Relaxed crystal structures

K2NiWO2(PO4)2 (P41212), relaxed in r2SCAN+U:
{"group": "P4_12_12", "cell": {"a": 9.177, "c": 10.705}, "sites": [["K", "8b", 0.0016, 0.2854, 0.0377], ["Ni", "4a", 0.3631, 0.3631, 0], ["W", "4a", 0.8906, 0.8906, 0], ["P", "8b", 0.1699, 0.3218, 0.7473], ["O", "8b", 0.0083, 0.9558, 0.1181], ["O", "8b", 0.0067, 0.3167, 0.7665], ["O", "8b", 0.0162, 0.719, 0.9719], ["O", "8b", 0.2188, 0.2376, 0.6288], ["O", "8b", 0.2393, 0.7533, 0.1087]]}

KNiPO4 (Pna21), relaxed in r2SCAN+U:
{"group": "Pna2_1", "cell": {"a": 8.654, "b": 9.247, "c": 4.908}, "sites": [["K", "4a", 0.0006, 0.815, 0.969], ["Ni", "4a", 0.154, 0.5427, 0.4462], ["P", "4a", 0.2095, 0.3741, 0.0124], ["O", "4a", 0.0478, 0.4162, 0.1351], ["O", "4a", 0.3172, 0.4828, 0.1573], ["O", "4a", 0.2122, 0.3859, 0.7015], ["O", "4a", 0.2459, 0.2182, 0.0962]]}

Ni6WO9 (R-3), relaxed in r2SCAN+U:
{"group": "R-3", "cell": {"a": 5.14, "c": 21.108}, "sites": [["W", "3a", 0, 0, 0], ["Ni", "18f", 0.348, 0.3464, 0.1091], ["O", "18f", 0.302, -0.0013, 0.0546], ["O", "3b", 0, 0, 0.5], ["O", "6c", 0, 0, 0.1673]]}

Ni2W3O8 (P63mc), relaxed in r2SCAN+U:
{"group": "P6_3mc", "cell": {"a": 5.767, "c": 9.978}, "sites": [["W", "6c", 0.1458, 0.8542, 0.25], ["Ni", "2b", "1/3", "2/3", 0.9498], ["Ni", "2b", "1/3", "2/3", 0.5134], ["O", "2a", 0, 0, 0.3941], ["O", "2b", "1/3", "2/3", 0.1478], ["O", "6c", 0.4885, 0.5115, 0.366], ["O", "6c", 0.1694, 0.8306, 0.6335]]}

NiWO4 (P-421m), relaxed in r2SCAN+U:
{"group": "P-42_1m", "cell": {"a": 4.618, "c": 6.079}, "sites": [["W", "2c", 0, 0.5, 0.1492], ["Ni", "2c", 0, 0.5, 0.6354], ["O", "4e", 0.1975, 0.6975, 0.3582], ["O", "4e", 0.2075, 0.7075, 0.8944]]}

NiWO4 (I41md), relaxed in r2SCAN+U:
{"group": "I4_1md", "cell": {"a": 6.561, "c": 6.045}, "sites": [["W", "4a", 0, 0, 0], ["Ni", "4a", 0, 0, 0.5173], ["O", "8b", 0, 0.1998, 0.7938], ["O", "8b", 0, 0.199, 0.2551]]}
